Relaxed structures from a DFT study of these cases:
- a 2-atom Pt cluster on hydroxylated α-Al2O3(0001), with 15.3 bridging OH per nm²
- a single Pt adatom on hydroxylated α-Al2O3(0001), with 15.3 bridging OH per nm²
- a 3-atom Pt cluster on hydroxylated α-Al2O3(0001), with 15.3 bridging OH per nm²
- a 4-atom Pt cluster on hydroxylated α-Al2O3(0001), with 15.3 bridging OH per nm²
- a 5-atom Pt cluster on hydroxylated α-Al2O3(0001), with 15.3 bridging OH per nm²
- a 6-atom Pt cluster on hydroxylated α-Al2O3(0001), with 15.3 bridging OH per nm²

They can include metastable forms and reference structures, such as a clean host or a free molecule. Learned potentials proposed many of the starting structures, and made any amorphous part.

A slab (Al49H21O84Pt), relaxed in r2SCAN+rVV10 with the first 35 atoms held:
155
Lattice="12.5758 0 0 -6.2879 10.891 0 0 0 26" pbc="T T F"
Al 0.001 0 2
Al 8.085 1.556 2
Al 3.594 3.112 2
Al -0.897 4.668 2
Al 7.187 6.224 2
Al 2.696 7.78 2
Al -1.796 9.336 2
O 11.002 0.59 2.137
O 1.299 1.069 2.137
O 3.871 1.453 2.137
O 6.511 2.146 2.137
O 9.383 2.625 2.137
O -0.621 3.009 2.137
O 2.019 3.702 2.137
O 4.892 4.181 2.137
O 7.464 4.565 2.137
O -2.472 5.258 2.137
O 0.401 5.737 2.137
O 2.972 6.121 2.137
O 5.612 6.814 2.137
O -4.091 7.293 2.137
O -1.519 7.677 2.137
O 1.121 8.369 2.137
O 3.994 8.848 2.137
O 6.565 9.233 2.137
O -3.37 9.925 2.137
O -0.498 10.404 2.137
O 2.074 10.788 2.137
Al 5.39 1.038 3.002
Al 0.899 2.594 3.002
Al 8.984 4.149 3.002
Al 4.492 5.705 3.002
Al 0.001 7.261 3.002
Al -4.49 8.817 3.002
Al 3.594 10.373 3.002
Al 2.695 0.519 3.279
Al 10.78 2.075 3.281
Al 6.289 3.631 3.279
Al 1.797 5.185 3.28
Al -2.694 6.742 3.281
Al 5.393 8.298 3.279
Al 0.897 9.855 3.278
O 4.273 0.066 4.276
O 6.789 0.559 4.277
O 9.596 0.931 4.279
O -0.215 1.621 4.279
O 2.296 2.116 4.277
O 5.105 2.49 4.277
O 7.869 3.177 4.28
O 10.382 3.67 4.279
O 0.615 4.045 4.279
O 3.378 4.734 4.28
O 5.891 5.228 4.278
O 8.7 5.599 4.278
O -1.112 6.289 4.281
O 1.399 6.785 4.28
O 4.21 7.157 4.279
O 6.97 7.844 4.281
O -3.094 8.338 4.277
O -0.281 8.712 4.282
O 2.481 9.4 4.277
O 4.991 9.893 4.279
O -4.776 10.267 4.278
Al 2.699 7.78 5.135
Al 0.003 -0.001 5.153
Al 8.084 1.557 5.154
Al 3.591 3.112 5.154
Al -0.896 4.666 5.155
Al 7.191 6.221 5.155
Al -1.802 9.333 5.152
Al 5.381 1.047 5.604
Al 0.896 2.593 5.613
Al 8.982 4.146 5.614
Al 4.495 5.701 5.61
Al -0.002 7.262 5.614
Al -4.495 8.816 5.614
Al 3.597 10.376 5.604
O -0.702 10.303 6.447
O 8.36 0.103 6.463
O 11.19 0.479 6.461
O 1.115 0.962 6.465
O 3.867 1.678 6.46
O 6.698 2.029 6.464
O 9.196 2.51 6.467
O -0.621 3.232 6.466
O 2.202 3.588 6.469
O 4.707 4.073 6.465
O 7.463 4.787 6.463
O -2.287 5.144 6.468
O 0.217 5.632 6.468
O 2.967 6.337 6.454
O 5.795 6.701 6.471
O 8.3 7.186 6.467
O -1.52 7.9 6.462
O 1.321 8.274 6.472
O 3.804 8.745 6.477
O 6.561 9.454 6.466
O -3.188 9.808 6.47
Al 0.854 9.875 7.339
Al 2.7 0.515 7.391
Al 10.783 2.071 7.395
Al 6.293 3.627 7.392
Al 1.795 5.173 7.402
Al -2.691 6.74 7.392
Al 5.402 8.293 7.405
Al 12.561 0.02 7.721
Al 8.064 1.57 7.734
Al 3.575 3.13 7.725
Al -0.922 4.684 7.728
Al 7.167 6.242 7.727
Al 2.695 7.751 7.684
Al -1.815 9.35 7.734
O 9.613 1.081 8.547
O -0.245 8.89 8.536
O 6.942 0.424 8.58
O -0.421 1.537 8.628
O 2.447 1.997 8.608
O 5.116 2.652 8.565
O 7.661 3.092 8.628
O 10.524 3.551 8.603
O 0.619 4.215 8.576
O 3.166 4.65 8.625
O 6.04 5.109 8.606
O 8.709 5.768 8.57
O -1.318 6.209 8.627
O 1.541 6.688 8.585
H -0.563 6.822 8.64
O 4.214 7.323 8.572
O 6.766 7.765 8.628
O -2.931 8.219 8.619
O 2.387 9.351 8.642
O 5.121 9.789 8.588
H 3.153 9.974 8.553
O -4.767 10.43 8.567
O -2.217 10.876 8.622
H 4.829 0.593 8.651
H 0.331 2.152 8.659
H 8.418 3.702 8.658
H 3.913 5.27 8.668
H 7.513 8.386 8.66
H 2.833 1.716 9.441
H -1.7 3.264 9.448
H 6.415 4.834 9.446
H -2.538 7.938 9.449
H 7.223 0.138 9.468
H 9.769 1.187 9.486
H 5.291 2.889 9.475
H 0.793 4.464 9.483
H 8.872 6.025 9.477
H 1.837 6.516 9.483
H 4.294 7.592 9.491
H 0.013 9.041 9.461
H 5.398 9.551 9.476
H -4.603 10.674 9.478
Pt 2.097 9.282 10.588

A slab (Al49H21O84Pt), relaxed in r2SCAN+rVV10 with the first 35 atoms held:
155
Lattice="12.5758 0 0 -6.2879 10.891 0 0 0 26" pbc="T T F"
Al 0.001 0 2
Al 8.085 1.556 2
Al 3.594 3.112 2
Al -0.897 4.668 2
Al 7.187 6.224 2
Al 2.696 7.78 2
Al -1.796 9.336 2
O 11.002 0.59 2.137
O 1.299 1.069 2.137
O 3.871 1.453 2.137
O 6.511 2.146 2.137
O 9.383 2.625 2.137
O -0.621 3.009 2.137
O 2.019 3.702 2.137
O 4.892 4.181 2.137
O 7.464 4.565 2.137
O -2.472 5.258 2.137
O 0.401 5.737 2.137
O 2.972 6.121 2.137
O 5.612 6.814 2.137
O -4.091 7.293 2.137
O -1.519 7.677 2.137
O 1.121 8.369 2.137
O 3.994 8.848 2.137
O 6.565 9.233 2.137
O -3.37 9.925 2.137
O -0.498 10.404 2.137
O 2.074 10.788 2.137
Al 5.39 1.038 3.002
Al 0.899 2.594 3.002
Al 8.984 4.149 3.002
Al 4.492 5.705 3.002
Al 0.001 7.261 3.002
Al -4.49 8.817 3.002
Al 3.594 10.373 3.002
Al 2.696 0.52 3.282
Al 10.78 2.075 3.281
Al 6.288 3.629 3.281
Al 1.797 5.186 3.283
Al -2.692 6.742 3.28
Al 5.389 8.3 3.279
Al 0.898 9.854 3.281
O 4.276 0.065 4.28
O 6.788 0.56 4.277
O 9.596 0.934 4.278
O -0.215 1.621 4.28
O 2.298 2.114 4.28
O 5.106 2.489 4.279
O 7.869 3.178 4.28
O 10.382 3.672 4.279
O 0.616 4.044 4.279
O 3.379 4.733 4.282
O 5.891 5.229 4.28
O 8.701 5.602 4.279
O -1.114 6.288 4.282
O 1.398 6.782 4.277
O 4.21 7.156 4.282
O 6.972 7.845 4.277
O -3.093 8.337 4.28
O -0.284 8.711 4.279
O 2.476 9.401 4.276
O 4.993 9.894 4.278
O -4.776 10.266 4.28
Al 7.19 6.224 5.134
Al 0 0.001 5.155
Al 8.082 1.555 5.154
Al 3.595 3.11 5.155
Al -0.894 4.665 5.155
Al 2.689 7.778 5.152
Al -1.793 9.334 5.153
Al 5.387 1.037 5.614
Al 0.898 2.59 5.616
Al 8.987 4.144 5.612
Al 4.489 5.706 5.616
Al -0.004 7.26 5.616
Al -4.487 8.82 5.605
Al 3.584 10.383 5.605
O 3.79 8.747 6.447
O 8.358 0.122 6.461
O 11.189 0.473 6.464
O 1.111 0.955 6.468
O 3.87 1.676 6.466
O 6.694 2.032 6.469
O 9.198 2.517 6.466
O -0.621 3.231 6.465
O 2.204 3.588 6.468
O 4.708 4.077 6.469
O 7.458 4.78 6.455
O -2.29 5.145 6.471
O 0.215 5.63 6.468
O 2.971 6.344 6.463
O 5.813 6.718 6.471
O 8.295 7.189 6.477
O -1.523 7.898 6.467
O 1.303 8.252 6.471
O 6.564 9.438 6.463
O -3.183 9.814 6.462
O -0.682 10.297 6.466
Al 5.345 8.32 7.337
Al 2.699 0.516 7.395
Al 10.784 2.071 7.392
Al 6.286 3.617 7.402
Al 1.8 5.184 7.392
Al -2.682 6.737 7.404
Al 0.903 9.85 7.391
Al 12.555 0.014 7.736
Al 8.066 1.574 7.726
Al 3.569 3.129 7.729
Al -0.917 4.686 7.729
Al 7.186 6.194 7.683
Al 2.677 7.794 7.736
Al -1.812 9.356 7.722
O 4.248 7.334 8.536
O -4.76 10.418 8.548
O 6.938 0.441 8.607
O 9.608 1.095 8.565
O -0.423 1.537 8.629
O 2.439 1.996 8.604
O 5.11 2.659 8.576
O 7.657 3.094 8.626
O -2.046 3.553 8.606
O 0.624 4.212 8.57
O 3.173 4.653 8.627
O 6.031 5.132 8.584
H 3.928 5.267 8.64
O 8.706 5.766 8.572
O -1.319 6.21 8.628
O 1.56 6.663 8.619
O 6.881 7.794 8.644
O -2.966 8.234 8.589
H 7.651 8.411 8.556
O -0.277 8.874 8.568
O 2.274 9.32 8.623
O 5.145 9.759 8.58
O -2.217 10.873 8.628
H 4.823 0.597 8.659
H 0.333 2.146 8.658
H 8.405 3.714 8.669
H -0.572 6.831 8.66
H 3.032 9.929 8.652
H 7.319 0.162 9.443
H -1.675 3.279 9.447
H 9.786 1.324 9.476
H 2.787 1.709 9.451
H 5.287 2.904 9.484
H 0.79 4.462 9.479
H 6.321 4.966 9.485
H 8.787 6.03 9.492
H 1.949 6.384 9.452
H 4.511 7.481 9.461
H -2.693 7.996 9.478
H -0.11 9.112 9.479
H 5.425 9.47 9.468
H -4.604 10.518 9.487
Pt 6.585 7.726 10.589

A slab (Al49H21O84Pt), relaxed in PBEsol with the first 35 atoms held:
155
Lattice="12.5758 0 0 -6.2879 10.891 0 0 0 26" pbc="T T F"
Al 0.001 0 2
Al 8.085 1.556 2
Al 3.594 3.112 2
Al -0.897 4.668 2
Al 7.187 6.224 2
Al 2.696 7.78 2
Al -1.796 9.336 2
O 11.002 0.59 2.137
O 1.299 1.069 2.137
O 3.871 1.453 2.137
O 6.511 2.146 2.137
O 9.383 2.625 2.137
O -0.621 3.009 2.137
O 2.019 3.702 2.137
O 4.892 4.181 2.137
O 7.464 4.565 2.137
O -2.472 5.258 2.137
O 0.401 5.737 2.137
O 2.972 6.121 2.137
O 5.612 6.814 2.137
O -4.091 7.293 2.137
O -1.519 7.677 2.137
O 1.121 8.369 2.137
O 3.994 8.848 2.137
O 6.565 9.233 2.137
O -3.37 9.925 2.137
O -0.498 10.404 2.137
O 2.074 10.788 2.137
Al 5.39 1.038 3.002
Al 0.899 2.594 3.002
Al 8.984 4.149 3.002
Al 4.492 5.705 3.002
Al 0.001 7.261 3.002
Al -4.49 8.817 3.002
Al 3.594 10.373 3.002
Al 2.695 0.52 3.294
Al 10.78 2.075 3.293
Al 6.288 3.629 3.293
Al 1.797 5.186 3.294
Al -2.692 6.742 3.292
Al 5.388 8.3 3.291
Al 0.899 9.854 3.292
O 4.274 0.067 4.289
O 6.786 0.558 4.287
O 9.598 0.934 4.287
O -0.217 1.623 4.29
O 2.296 2.112 4.289
O 5.109 2.489 4.288
O 7.868 3.18 4.29
O 10.381 3.67 4.288
O 0.618 4.044 4.288
O 3.377 4.734 4.291
O 5.889 5.226 4.289
O 8.704 5.602 4.29
O -1.116 6.29 4.292
O 1.396 6.779 4.287
O 4.212 7.156 4.292
O 6.972 7.847 4.287
O -3.095 8.334 4.29
O -0.282 8.711 4.289
O 2.474 9.403 4.285
O 4.991 9.892 4.287
O -4.774 10.266 4.289
Al 7.189 6.224 5.147
Al 0 0 5.168
Al 8.082 1.556 5.166
Al 3.595 3.11 5.168
Al -0.893 4.665 5.168
Al 2.689 7.777 5.165
Al -1.793 9.334 5.165
Al 5.387 1.037 5.626
Al 0.897 2.59 5.628
Al 8.986 4.144 5.624
Al 4.489 5.705 5.628
Al -0.005 7.26 5.628
Al -4.488 8.82 5.618
Al 3.583 10.383 5.616
O 8.357 0.123 6.478
O 11.189 0.473 6.483
O 1.111 0.953 6.487
O 3.869 1.677 6.484
O 6.694 2.031 6.488
O 9.198 2.516 6.483
O -0.622 3.233 6.481
O 2.204 3.587 6.488
O 4.709 4.075 6.487
O 7.457 4.78 6.473
O -2.291 5.145 6.493
O 0.214 5.63 6.486
O 2.97 6.344 6.479
O 5.816 6.718 6.487
O 8.295 7.19 6.5
O -1.525 7.9 6.485
O 1.303 8.251 6.491
O 3.786 8.746 6.462
O 6.563 9.439 6.48
O -3.183 9.814 6.482
O -0.682 10.296 6.484
Al 2.698 0.516 7.415
Al 10.785 2.071 7.412
Al 6.286 3.615 7.424
Al 1.8 5.184 7.412
Al -2.682 6.737 7.426
Al 5.341 8.321 7.355
Al 0.905 9.849 7.41
Al 7.184 6.194 7.709
Al -1.812 9.359 7.748
Al 12.55 0.012 7.766
Al 8.065 1.575 7.753
Al 3.567 3.13 7.757
Al -0.919 4.688 7.756
Al 2.677 7.794 7.768
O 6.934 0.435 8.644
O 9.611 1.082 8.593
O 2.432 1.991 8.639
O 5.112 2.641 8.604
O -2.049 3.548 8.644
O 0.626 4.197 8.6
O 6.019 5.13 8.615
O 8.706 5.751 8.604
O 4.255 7.315 8.557
O -2.971 8.232 8.627
H 7.676 8.438 8.603
O -0.274 8.857 8.596
O 5.131 9.755 8.609
O -4.756 10.398 8.574
H 4.84 0.616 8.678
O -0.418 1.545 8.661
H 0.353 2.161 8.677
O 7.659 3.102 8.657
H 8.418 3.732 8.69
O 3.179 4.663 8.658
H 3.945 5.288 8.652
O -1.316 6.22 8.66
O 1.557 6.657 8.658
H -0.558 6.853 8.679
O 6.892 7.803 8.679
O 2.279 9.33 8.653
H 3.055 9.942 8.67
O -2.213 10.883 8.661
H 7.377 0.116 9.448
H 9.788 1.353 9.504
H 2.838 1.668 9.46
H 5.293 2.921 9.512
H -1.616 3.235 9.455
H 0.792 4.493 9.505
H 6.351 4.946 9.51
H 8.777 6.059 9.522
H 2.007 6.339 9.459
H 4.575 7.474 9.486
H -2.628 7.957 9.492
H -0.105 9.139 9.506
H 5.44 9.419 9.494
H -4.606 10.538 9.52
Pt 6.494 7.767 10.595

A slab (Al49H21O84Pt), relaxed in rev-vdW-DF2 with the first 35 atoms held:
155
Lattice="12.5758 0 0 -6.2879 10.891 0 0 0 26" pbc="T T F"
Al 0.001 0 2
Al 8.085 1.556 2
Al 3.594 3.112 2
Al -0.897 4.668 2
Al 7.187 6.224 2
Al 2.696 7.78 2
Al -1.796 9.336 2
O 11.002 0.59 2.137
O 1.299 1.069 2.137
O 3.871 1.453 2.137
O 6.511 2.146 2.137
O 9.383 2.625 2.137
O -0.621 3.009 2.137
O 2.019 3.702 2.137
O 4.892 4.181 2.137
O 7.464 4.565 2.137
O -2.472 5.258 2.137
O 0.401 5.737 2.137
O 2.972 6.121 2.137
O 5.612 6.814 2.137
O -4.091 7.293 2.137
O -1.519 7.677 2.137
O 1.121 8.369 2.137
O 3.994 8.848 2.137
O 6.565 9.233 2.137
O -3.37 9.925 2.137
O -0.498 10.404 2.137
O 2.074 10.788 2.137
Al 5.39 1.038 3.002
Al 0.899 2.594 3.002
Al 8.984 4.149 3.002
Al 4.492 5.705 3.002
Al 0.001 7.261 3.002
Al -4.49 8.817 3.002
Al 3.594 10.373 3.002
Al 2.696 0.52 3.302
Al 10.781 2.075 3.301
Al 6.288 3.629 3.301
Al 1.797 5.186 3.302
Al -2.692 6.742 3.3
Al 5.389 8.3 3.299
Al 0.898 9.854 3.3
O 4.274 0.066 4.299
O 6.788 0.558 4.297
O 9.598 0.935 4.297
O -0.218 1.622 4.3
O 2.298 2.112 4.299
O 5.108 2.49 4.299
O 7.867 3.179 4.3
O 10.382 3.669 4.298
O 0.618 4.045 4.298
O 3.377 4.734 4.301
O 5.891 5.227 4.299
O 8.703 5.604 4.299
O -1.117 6.288 4.301
O 1.398 6.779 4.297
O 4.212 7.157 4.302
O 6.971 7.845 4.297
O -3.093 8.334 4.3
O -0.283 8.712 4.299
O 2.474 9.402 4.296
O 4.993 9.892 4.297
O -4.774 10.268 4.3
Al 0 0.001 5.182
Al 8.082 1.556 5.181
Al 3.595 3.11 5.183
Al -0.894 4.665 5.182
Al 7.19 6.224 5.162
Al 2.689 7.778 5.179
Al -1.793 9.334 5.18
Al 5.387 1.037 5.642
Al 0.897 2.59 5.644
Al 8.986 4.144 5.64
Al 4.489 5.705 5.644
Al -0.004 7.26 5.644
Al -4.487 8.82 5.634
Al 3.584 10.383 5.633
O 8.357 0.121 6.5
O 11.189 0.474 6.503
O 1.113 0.954 6.507
O 3.869 1.676 6.506
O 6.693 2.033 6.508
O 9.201 2.517 6.505
O -0.623 3.23 6.503
O 2.203 3.589 6.508
O 4.71 4.076 6.508
O 7.457 4.779 6.494
O -2.291 5.147 6.511
O 0.217 5.63 6.507
O 2.97 6.343 6.501
O 5.813 6.72 6.51
O 8.296 7.191 6.52
O -1.525 7.897 6.506
O 1.302 8.253 6.51
O 3.79 8.747 6.484
O 6.564 9.436 6.503
O -3.183 9.816 6.501
O -0.68 10.297 6.505
Al 2.7 0.516 7.443
Al 10.785 2.07 7.439
Al 1.8 5.184 7.44
Al 5.344 8.319 7.385
Al 0.905 9.85 7.438
Al 6.286 3.616 7.45
Al -2.681 6.737 7.453
Al 7.185 6.195 7.737
Al 12.554 0.014 7.79
Al 8.066 1.575 7.78
Al 3.568 3.13 7.783
Al -0.918 4.687 7.782
Al 2.676 7.795 7.79
Al -1.812 9.357 7.775
O 9.611 1.081 8.623
O 5.113 2.645 8.634
O 0.627 4.197 8.629
O 6.019 5.133 8.643
O 8.708 5.751 8.63
O 4.251 7.319 8.591
O -2.974 8.236 8.65
H 7.67 8.425 8.633
O -0.274 8.859 8.626
O 5.134 9.759 8.639
O -4.757 10.404 8.607
O 6.928 0.442 8.669
H 4.839 0.61 8.721
O -0.418 1.542 8.692
O 2.428 1.997 8.666
H 0.349 2.159 8.721
O 7.662 3.099 8.688
O 10.52 3.554 8.667
H 8.419 3.727 8.73
O 3.179 4.66 8.689
H 3.943 5.281 8.699
O -1.314 6.216 8.691
O 1.549 6.664 8.682
H -0.558 6.844 8.722
O 6.889 7.797 8.72
O 2.28 9.326 8.685
H 3.049 9.941 8.713
O -2.212 10.879 8.691
H 7.322 0.154 9.507
H 9.788 1.323 9.542
H 2.793 1.702 9.515
H 5.29 2.902 9.55
H -1.671 3.272 9.512
H 0.792 4.461 9.545
H 1.953 6.376 9.516
H 4.521 7.477 9.525
H -2.682 7.991 9.543
H -0.107 9.11 9.545
H 5.426 9.461 9.533
H 6.32 4.962 9.551
H 8.787 6.027 9.557
H -4.605 10.528 9.555
Pt 6.559 7.741 10.674

A slab (Al49H21O84Pt2, net moment 2 μB), relaxed in r2SCAN+rVV10 with the first 35 atoms held:
156
Lattice="12.5758 0 0 -6.2879 10.891 0 0 0 26" pbc="T T F"
Al 0.001 0 2
Al 8.085 1.556 2
Al 3.594 3.112 2
Al -0.897 4.668 2
Al 7.187 6.224 2
Al 2.696 7.78 2
Al -1.796 9.336 2
O 11.002 0.59 2.137
O 1.299 1.069 2.137
O 3.871 1.453 2.137
O 6.511 2.146 2.137
O 9.383 2.625 2.137
O -0.621 3.009 2.137
O 2.019 3.702 2.137
O 4.892 4.181 2.137
O 7.464 4.565 2.137
O -2.472 5.258 2.137
O 0.401 5.737 2.137
O 2.972 6.121 2.137
O 5.612 6.814 2.137
O -4.091 7.293 2.137
O -1.519 7.677 2.137
O 1.121 8.369 2.137
O 3.994 8.848 2.137
O 6.565 9.233 2.137
O -3.37 9.925 2.137
O -0.498 10.404 2.137
O 2.074 10.788 2.137
Al 5.39 1.038 3.002
Al 0.899 2.594 3.002
Al 8.984 4.149 3.002
Al 4.492 5.705 3.002
Al 0.001 7.261 3.002
Al -4.49 8.817 3.002
Al 3.594 10.373 3.002
Al 2.693 0.522 3.277
Al 10.78 2.075 3.278
Al 6.29 3.631 3.278
Al 1.798 5.187 3.279
Al -2.694 6.74 3.278
Al 5.39 8.298 3.28
Al 0.902 9.854 3.277
O 4.275 0.065 4.276
O 6.789 0.558 4.275
O 9.599 0.93 4.277
O -0.217 1.623 4.276
O 2.299 2.117 4.276
O 5.106 2.487 4.278
O 7.871 3.174 4.279
O 10.382 3.673 4.276
O 0.613 4.047 4.277
O 3.379 4.733 4.279
O 5.891 5.226 4.277
O 8.698 5.601 4.279
O -1.116 6.291 4.281
O 1.399 6.784 4.278
O 4.208 7.155 4.278
O 6.972 7.843 4.281
O -3.094 8.341 4.281
O -0.285 8.711 4.278
O 2.481 9.398 4.28
O 4.996 9.893 4.278
O -4.775 10.267 4.283
Al -1.794 9.338 5.133
Al 12.572 0.003 5.158
Al 8.091 1.551 5.153
Al 3.594 3.113 5.156
Al -0.899 4.667 5.156
Al 7.185 6.221 5.151
Al 2.698 7.777 5.156
Al 5.396 1.041 5.599
Al 0.892 2.606 5.607
Al 8.982 4.142 5.609
Al 4.487 5.702 5.612
Al 0.001 7.259 5.61
Al -4.495 8.818 5.609
Al 3.597 10.368 5.615
O 1.102 0.97 6.449
O 8.364 0.115 6.465
O 11.194 0.464 6.471
O 3.874 1.671 6.459
O 6.701 2.027 6.459
O 9.204 2.514 6.465
O -0.622 3.239 6.462
O 2.206 3.595 6.463
O 4.708 4.069 6.468
O 7.463 4.779 6.463
O -2.294 5.146 6.466
O 0.208 5.636 6.468
O 2.971 6.344 6.464
O 5.795 6.693 6.469
O 8.293 7.19 6.475
O -1.533 7.899 6.463
O 1.302 8.256 6.47
O 3.814 8.741 6.471
O 6.576 9.444 6.479
O -3.182 9.831 6.481
O -0.68 10.296 6.459
Al 2.669 0.566 7.354
Al 10.795 2.066 7.392
Al 6.293 3.606 7.393
Al 1.795 5.188 7.398
Al -2.708 6.733 7.384
Al 5.397 8.29 7.403
Al 0.913 9.847 7.406
Al 0.008 0.006 7.742
Al 8.079 1.565 7.723
Al 3.58 3.147 7.737
Al -0.927 4.696 7.729
Al 7.146 6.197 7.719
Al 2.678 7.798 7.727
Al -1.789 9.337 7.674
H 4.928 0.658 8.527
O 4.169 0.033 8.61
O 6.92 0.449 8.579
O 9.617 1.087 8.564
O -0.414 1.54 8.61
O 2.435 2.022 8.558
H 0.341 2.151 8.648
O 5.119 2.627 8.551
O 7.669 3.082 8.624
O -2.047 3.556 8.608
O 0.612 4.227 8.572
O 3.169 4.662 8.629
O 6.025 5.074 8.601
O 8.704 5.786 8.564
O -1.349 6.234 8.616
O 1.54 6.675 8.6
O 4.217 7.322 8.573
O -2.995 8.303 8.613
O -0.288 8.877 8.569
O 2.274 9.318 8.626
O 5.185 9.764 8.625
O -4.707 10.563 8.615
H 8.427 3.688 8.654
H 3.915 5.283 8.664
H -0.595 6.847 8.661
O 6.743 7.696 8.657
H 7.585 8.16 8.708
H 3.013 9.948 8.665
H -4.331 9.7 8.814
H -1.668 3.277 9.446
H 7.154 0.224 9.483
H 9.782 1.311 9.48
H 2.581 1.73 9.464
H 5.286 2.765 9.484
H 0.787 4.456 9.485
H 6.37 4.804 9.455
H 8.894 5.958 9.486
H 1.892 6.414 9.455
H 4.375 7.578 9.482
H -2.649 8.076 9.485
H -0.198 9.133 9.493
H 5.553 9.522 9.479
Pt -2.241 10.648 10.689
Pt -1.906 10.386 12.947

A slab (Al49H21O84Pt2, net moment 2 μB), relaxed in r2SCAN+rVV10 with the first 35 atoms held:
156
Lattice="12.5758 0 0 -6.2879 10.891 0 0 0 26" pbc="T T F"
Al 0.001 0 2
Al 8.085 1.556 2
Al 3.594 3.112 2
Al -0.897 4.668 2
Al 7.187 6.224 2
Al 2.696 7.78 2
Al -1.796 9.336 2
O 11.002 0.59 2.137
O 1.299 1.069 2.137
O 3.871 1.453 2.137
O 6.511 2.146 2.137
O 9.383 2.625 2.137
O -0.621 3.009 2.137
O 2.019 3.702 2.137
O 4.892 4.181 2.137
O 7.464 4.565 2.137
O -2.472 5.258 2.137
O 0.401 5.737 2.137
O 2.972 6.121 2.137
O 5.612 6.814 2.137
O -4.091 7.293 2.137
O -1.519 7.677 2.137
O 1.121 8.369 2.137
O 3.994 8.848 2.137
O 6.565 9.233 2.137
O -3.37 9.925 2.137
O -0.498 10.404 2.137
O 2.074 10.788 2.137
Al 5.39 1.038 3.002
Al 0.899 2.594 3.002
Al 8.984 4.149 3.002
Al 4.492 5.705 3.002
Al 0.001 7.261 3.002
Al -4.49 8.817 3.002
Al 3.594 10.373 3.002
Al 2.694 0.52 3.28
Al 10.78 2.076 3.282
Al 6.289 3.632 3.283
Al 1.798 5.186 3.28
Al -2.695 6.741 3.28
Al 5.392 8.297 3.281
Al 0.899 9.855 3.281
O 4.279 0.065 4.277
O 6.792 0.56 4.285
O 9.592 0.93 4.286
O -0.219 1.623 4.274
O 2.297 2.116 4.273
O 5.11 2.487 4.285
O 7.867 3.178 4.285
O 10.381 3.673 4.277
O 0.614 4.046 4.275
O 3.379 4.732 4.28
O 5.892 5.226 4.279
O 8.7 5.601 4.279
O -1.113 6.291 4.281
O 1.4 6.784 4.276
O 4.21 7.155 4.276
O 6.972 7.844 4.282
O -3.092 8.336 4.275
O -0.283 8.716 4.282
O 2.476 9.402 4.287
O 4.99 9.894 4.276
O -4.775 10.267 4.276
Al -0.001 0 5.145
Al 2.704 7.772 5.146
Al -1.801 9.336 5.138
Al 8.084 1.562 5.16
Al 3.592 3.11 5.159
Al -0.897 4.666 5.154
Al 7.188 6.221 5.159
Al 5.39 1.052 5.613
Al 0.897 2.602 5.604
Al 8.983 4.159 5.616
Al 4.495 5.696 5.616
Al -0.003 7.251 5.605
Al -4.496 8.812 5.613
Al 3.592 10.373 5.613
O 1.098 0.965 6.445
O 8.353 0.122 6.499
O 11.184 0.48 6.46
O 3.854 1.662 6.45
O 6.71 2.019 6.496
O 9.21 2.523 6.461
O -0.618 3.24 6.454
O 2.205 3.586 6.463
O 4.706 4.064 6.467
O 7.463 4.791 6.467
O -2.284 5.153 6.469
O 0.22 5.63 6.462
O 2.972 6.341 6.459
O 5.8 6.701 6.465
O 8.304 7.189 6.472
O -1.512 7.907 6.464
O 1.305 8.247 6.462
O 3.807 8.738 6.462
O 6.562 9.457 6.462
O -3.183 9.816 6.455
O -0.674 10.321 6.48
Al 0.907 9.817 7.338
Al 2.653 0.524 7.353
Al 10.807 2.091 7.386
Al 6.289 3.636 7.41
Al 1.804 5.178 7.393
Al -2.691 6.742 7.409
Al 5.396 8.291 7.388
Al 12.539 0.018 7.717
Al 8.112 1.619 7.74
Al 3.571 3.121 7.742
Al -0.909 4.702 7.728
Al 7.168 6.244 7.738
Al 2.681 7.776 7.72
Al -1.803 9.335 7.698
O 5.125 2.654 8.527
H 4.735 0.672 8.601
O 9.657 1.125 8.556
O -0.403 1.549 8.612
O 2.442 1.987 8.597
H 0.364 2.146 8.64
O 7.677 3.127 8.621
O -2.034 3.571 8.6
O 0.63 4.214 8.559
O 3.165 4.652 8.619
O 6.024 5.122 8.596
O 8.711 5.778 8.579
O -1.313 6.22 8.625
O 1.536 6.676 8.595
O 4.219 7.322 8.561
O 6.76 7.772 8.626
O -2.936 8.242 8.598
O -0.254 8.974 8.583
O 2.319 9.338 8.598
O 5.12 9.781 8.596
H 3.138 9.869 8.567
O -4.786 10.442 8.567
O -2.248 10.876 8.586
H 8.41 3.765 8.663
H 3.932 5.248 8.658
H -0.56 6.83 8.682
H 7.506 8.394 8.663
O 7.163 0.472 8.867
H 1.542 10.755 9.248
H -1.674 3.302 9.449
H 5.476 9.518 9.448
H 9.825 1.342 9.472
H 2.748 1.721 9.481
H 5.353 2.459 9.457
H 0.823 4.4 9.477
H 6.297 4.817 9.464
H 8.88 6.01 9.492
H 1.863 6.419 9.46
H 4.401 7.516 9.48
H -2.616 8.055 9.486
H -0.2 9.343 9.479
H -4.641 10.789 9.456
Pt 6.057 0.686 10.644
Pt -2.509 10.744 10.864
